Relaxed structures: I-4 Cu2ZnGeTe4(001) on I4/mmm Ba4As2O(001)

4 cells of Cu2ZnGeTe4(001) on 5 of Ba4As2O(001), with [010] along [2-10]; the film is strained by −4.2% and −4.2% in the plane and +5.0% along its normal. The learned potential PET-MAD placed the film on the substrate, for up to three pairs of terminations. DFT then relaxed up to 6 Å on each side of the interface, with the rest of the substrate held and the rest of the film rigid, and the same atoms of each slab alone.

The interface (30 As, 60 Ba, 32 Cu, 16 Ge, 15 O, 64 Te and 16 Zn atoms), relaxed in r2SCAN+rVV10:
233
Lattice="5.1361 10.2722 0 -10.2722 5.1361 0 0 0 64" pbc="T T F"
Ba 0.001 0.014 7.702
Ba -5.135 5.15 7.702
Ba 0.001 5.15 7.702
Ba -5.135 10.286 7.702
Ba 0.001 10.286 7.702
As -2.571 2.566 8.434
As -7.707 7.702 8.434
As -2.571 7.702 8.434
As 2.565 7.702 8.434
As -2.571 12.838 8.434
O 0.003 0.004 10.266
O -5.133 5.14 10.266
O 0.003 5.14 10.266
O -5.133 10.276 10.266
O 0.003 10.276 10.266
Ba -5.139 2.574 10.682
Ba -0.003 2.574 10.682
Ba -7.707 5.139 10.678
Ba -2.571 5.139 10.678
Ba 2.565 5.139 10.678
Ba -5.139 7.71 10.682
Ba -0.003 7.71 10.682
Ba -2.571 10.275 10.678
Ba 2.565 10.275 10.678
Ba -5.139 12.846 10.682
As -2.568 2.568 13.172
As -7.704 7.704 13.172
As -2.568 7.704 13.172
As 2.568 7.704 13.172
As -2.568 12.84 13.172
Ba 0 0 13.85
Ba -5.136 5.136 13.85
Ba 0 5.136 13.85
Ba -5.136 10.272 13.85
Ba 0 10.272 13.85
Ba -2.568 2.568 16.432
Ba -7.704 7.704 16.432
Ba -2.568 7.704 16.432
Ba 2.568 7.704 16.432
Ba -2.568 12.84 16.432
As 0 0 17.11
As -5.136 5.136 17.11
As 0 5.136 17.11
As -5.136 10.272 17.11
As 0 10.272 17.11
Ba -5.136 2.568 19.452
O -2.568 2.568 19.452
Ba 0 2.568 19.452
Ba -7.704 5.136 19.452
Ba -2.568 5.136 19.452
Ba 2.568 5.136 19.452
O -7.704 7.704 19.452
Ba -5.136 7.704 19.452
O -2.568 7.704 19.452
Ba 0 7.704 19.452
O 2.568 7.704 19.452
Ba -2.568 10.272 19.452
Ba 2.568 10.272 19.452
Ba -5.136 12.84 19.452
O -2.568 12.84 19.452
As 0 0 21.793
As -5.136 5.136 21.793
As 0 5.136 21.793
As -5.136 10.272 21.793
As 0 10.272 21.793
Ba -2.568 2.568 22.471
Ba -7.704 7.704 22.471
Ba -2.568 7.704 22.471
Ba 2.568 7.704 22.471
Ba -2.568 12.84 22.471
Ba 0 0 25.053
Ba -5.136 5.136 25.053
Ba 0 5.136 25.053
Ba -5.136 10.272 25.053
Ba 0 10.272 25.053
As -2.568 2.568 25.732
As -7.704 7.704 25.732
As -2.568 7.704 25.732
As 2.568 7.704 25.732
As -2.568 12.84 25.732
O -5.174 5.068 27.622
O 0.005 5.13 27.607
O -5.107 10.327 27.618
O -0.023 10.325 27.649
O -5.107 15.358 27.65
Ba 0.036 2.55 28.007
Ba -2.59 5.043 28.034
Ba 2.562 5.158 27.982
Ba -5.151 7.719 27.968
Ba -0.069 7.697 28.025
Ba -7.66 5.152 28.06
Ba 2.558 10.286 28.101
Ba -5.113 12.845 28.12
Ba -2.572 10.252 28.19
Ba 0.022 12.815 28.339
As -2.672 7.468 30.061
As -7.716 7.88 30.234
As 2.408 7.718 30.276
As -2.282 2.474 30.363
As -2.435 12.764 30.816
Ba -0.116 4.511 31.785
Ba -9.334 5.534 31.949
Ba -5.15 6.803 32.065
Ba -6.577 10.626 32.144
Ge 2.424 9.056 32.251
Ge -5.638 2.941 32.372
Cu -3.171 3.354 32.362
Ba -1.156 8.703 32.36
Cu -3.608 11.931 32.677
Te -1.488 1.845 33.882
Te -2.694 5.554 33.937
Te 1.183 6.972 34.046
Te -3.943 9.623 33.973
Te -5.38 13.395 33.961
Te -6.753 4.626 34.15
Te -7.925 8.284 34.065
Te -0.117 11.227 34.178
Cu -0.868 6.425 35.517
Cu -5.933 8.972 35.477
Zn 0.31 2.657 35.57
Zn -4.641 5.146 35.609
Zn -2.103 10.418 35.636
Cu 1.909 11.637 35.616
Cu -3.55 14.161 35.582
Zn 3.053 7.648 35.706
Te -1.524 8.323 37.121
Te -4.065 3.147 37.187
Te -0.157 4.636 37.181
Te -9.271 5.797 37.156
Te -5.26 7.16 37.153
Te 2.439 9.716 37.159
Te -6.616 10.765 37.181
Te -2.759 12.373 37.186
Ge -2.121 3.889 38.727
Cu 1.734 5.173 38.724
Ge -7.256 6.457 38.727
Cu -3.402 7.741 38.724
Ge 0.448 9.025 38.727
Cu 4.302 10.309 38.724
Ge -4.689 11.593 38.727
Cu -0.834 12.877 38.724
Te -1.414 1.926 40.3
Te -6.55 4.494 40.3
Te -2.816 5.853 40.299
Te 1.154 7.062 40.3
Te -7.953 8.421 40.299
Te -3.982 9.63 40.3
Te -0.248 10.989 40.299
Te -5.385 13.557 40.299
Cu 0.452 2.611 41.855
Cu -4.685 5.178 41.855
Zn -0.834 6.464 41.861
Cu 3.019 7.747 41.855
Zn -5.97 9.032 41.861
Cu -2.117 10.315 41.855
Zn 1.734 11.6 41.861
Zn -3.402 14.168 41.861
Te -4.016 3.314 43.417
Te -0.228 4.472 43.415
Te -9.152 5.882 43.417
Te -5.364 7.04 43.415
Te -1.448 8.45 43.417
Te 2.34 9.608 43.415
Te -6.584 11.018 43.417
Te -2.796 12.176 43.415
Cu -2.118 3.889 44.987
Ge 1.732 5.173 44.99
Cu -7.254 6.457 44.987
Ge -3.405 7.741 44.99
Cu 0.45 9.025 44.987
Ge 4.3 10.309 44.99
Cu -4.686 11.593 44.987
Ge -0.836 12.877 44.99
Te -1.532 2.001 46.562
Te -6.669 4.569 46.562
Te -2.698 5.778 46.563
Te 1.036 7.137 46.562
Te -7.834 8.346 46.563
Te -4.1 9.705 46.562
Te -0.13 10.914 46.563
Te -5.266 13.482 46.563
Zn 0.45 2.612 48.124
Zn -4.686 5.18 48.124
Cu -0.833 6.462 48.118
Zn 3.018 7.748 48.124
Cu -5.969 9.031 48.118
Zn -2.118 10.316 48.124
Cu 1.736 11.599 48.118
Cu -3.401 14.167 48.118
Te -4.08 3.188 49.678
Te -0.163 4.598 49.68
Te -9.216 5.756 49.678
Te -5.3 7.166 49.68
Te -1.512 8.324 49.678
Te 2.405 9.734 49.68
Te -6.648 10.892 49.678
Te -2.732 12.302 49.68
Cu 1.734 5.173 51.25
Cu -3.402 7.741 51.25
Cu 4.302 10.309 51.25
Cu -0.834 12.877 51.25
Ge -2.121 3.889 51.253
Ge -7.256 6.457 51.253
Ge 0.448 9.025 51.253
Ge -4.689 11.593 51.253
Te -6.476 4.531 52.787
Te 1.229 7.099 52.787
Te -7.955 8.398 52.804
Te -0.251 10.966 52.804
Te -1.42 1.939 52.86
Te -2.774 5.876 52.861
Te -3.988 9.643 52.86
Te -5.342 13.58 52.861
Cu 0.456 2.619 54.421
Zn -0.737 6.319 54.431
Zn -5.998 9.115 54.428
Cu -2.112 10.323 54.421
Zn 1.706 11.683 54.428
Zn -3.305 14.023 54.431
Cu -4.664 5.269 54.482
Cu 3.04 7.837 54.482
Cu -7.076 5.747 55.057
Cu 0.628 8.316 55.057
Te -4.666 3.132 55.99
Te 0.421 4.597 56.01
Te -9.404 5.779 56.026
Te -1.7 8.348 56.026
Te -7.234 10.836 55.99
Te -2.147 12.302 56.01
Te -5.45 7.256 56.25
Te 2.254 9.824 56.25
Ge -3.082 6.021 56.298
Ge -5.65 13.725 56.298

The strained slab of I-4 Cu2ZnGeTe4(001) alone (32 Cu, 16 Ge, 64 Te and 16 Zn atoms), relaxed in r2SCAN+rVV10:
128
Lattice="5.1361 10.2722 0 -10.2722 5.1361 0 0 0 35.84" pbc="T T F"
Cu -4.679 11.565 6.605
Te -2.734 5.929 6.747
Ge -6.968 10.645 6.679
Ge -2.39 12.485 6.682
Te -1.487 1.801 6.758
Te -6.848 4.72 6.771
Te -7.65 8.14 6.773
Te -3.9 9.162 6.918
Te -5.455 13.968 6.922
Te 1.158 6.979 6.999
Te -0.242 11.014 6.995
Cu -2.139 3.862 8.082
Zn 0.509 2.465 8.275
Zn -4.73 5.26 8.265
Cu -0.844 6.135 8.397
Cu 1.756 11.848 8.404
Zn 2.971 8.023 8.53
Cu -5.976 9.137 8.504
Zn -2.052 9.966 8.527
Cu -3.374 13.989 8.509
Te -4.14 3.323 10.05
Te -9.191 5.655 10.041
Te -5.299 7.199 10.04
Te -0.08 4.4 10.051
Te -1.417 8.04 10.097
Te 2.335 9.949 10.1
Te -6.687 11.021 10.062
Te -2.667 12.102 10.063
Ge -2.11 3.857 11.627
Cu 1.745 5.141 11.624
Ge -7.246 6.425 11.627
Cu -3.391 7.709 11.624
Ge 0.459 8.993 11.627
Cu 4.313 10.277 11.624
Ge -4.678 11.561 11.627
Cu -0.823 12.845 11.624
Te -1.403 1.894 13.201
Te -6.539 4.462 13.201
Te -2.806 5.821 13.2
Te 1.165 7.03 13.201
Te -7.942 8.389 13.2
Te -3.971 9.598 13.201
Te -0.237 10.957 13.2
Te -5.374 13.525 13.2
Cu 0.462 2.578 14.756
Cu -4.674 5.146 14.756
Zn -0.823 6.432 14.762
Cu 3.03 7.715 14.756
Zn -5.959 9 14.762
Cu -2.106 10.283 14.756
Zn 1.745 11.568 14.762
Zn -3.391 14.136 14.762
Te -4.005 3.282 16.318
Te -0.217 4.44 16.316
Te -9.141 5.85 16.318
Te -5.353 7.008 16.316
Te -1.437 8.418 16.318
Te 2.351 9.576 16.316
Te -6.573 10.986 16.318
Te -2.785 12.144 16.316
Cu -2.107 3.857 17.887
Ge 1.743 5.141 17.89
Cu -7.243 6.425 17.887
Ge -3.394 7.709 17.89
Cu 0.461 8.993 17.887
Ge 4.311 10.277 17.89
Cu -4.675 11.561 17.887
Ge -0.826 12.845 17.89
Te -1.522 1.969 19.462
Te -6.658 4.537 19.462
Te -2.687 5.746 19.463
Te 1.046 7.105 19.462
Te -7.823 8.314 19.463
Te -4.09 9.673 19.462
Te -0.119 10.882 19.463
Te -5.255 13.45 19.463
Zn 0.461 2.58 21.025
Zn -4.675 5.148 21.025
Cu -0.822 6.43 21.018
Zn 3.029 7.716 21.025
Cu -5.958 8.998 21.018
Zn -2.107 10.284 21.025
Cu 1.746 11.566 21.018
Cu -3.39 14.135 21.018
Te -4.069 3.156 22.578
Te -0.153 4.566 22.58
Te -9.205 5.724 22.578
Te -5.289 7.134 22.58
Te -1.501 8.292 22.578
Te 2.415 9.702 22.58
Te -6.637 10.86 22.578
Te -2.721 12.27 22.58
Ge -2.11 3.857 24.153
Cu 1.745 5.141 24.15
Ge -7.246 6.425 24.153
Cu -3.391 7.709 24.15
Ge 0.459 8.993 24.153
Cu 4.313 10.277 24.15
Ge -4.678 11.561 24.153
Cu -0.823 12.845 24.15
Te -6.465 4.499 25.687
Te 1.24 7.067 25.687
Te -7.945 8.366 25.704
Te -0.24 10.934 25.704
Te -1.409 1.907 25.76
Te -2.763 5.844 25.761
Te -3.977 9.611 25.76
Te -5.331 13.548 25.761
Cu 0.467 2.587 27.321
Zn -0.726 6.287 27.331
Zn -5.987 9.083 27.328
Cu -2.101 10.291 27.321
Zn 1.717 11.651 27.328
Zn -3.294 13.991 27.331
Cu -4.653 5.237 27.382
Cu 3.051 7.805 27.382
Cu -7.065 5.715 27.957
Cu 0.639 8.283 27.957
Te -4.655 3.1 28.89
Te 0.432 4.565 28.91
Te -9.393 5.747 28.926
Te -1.689 8.315 28.926
Te -7.223 10.804 28.89
Te -2.136 12.269 28.91
Ge -3.071 5.989 29.198
Te -5.439 7.224 29.15
Te 2.265 9.792 29.15
Ge -5.639 13.693 29.198
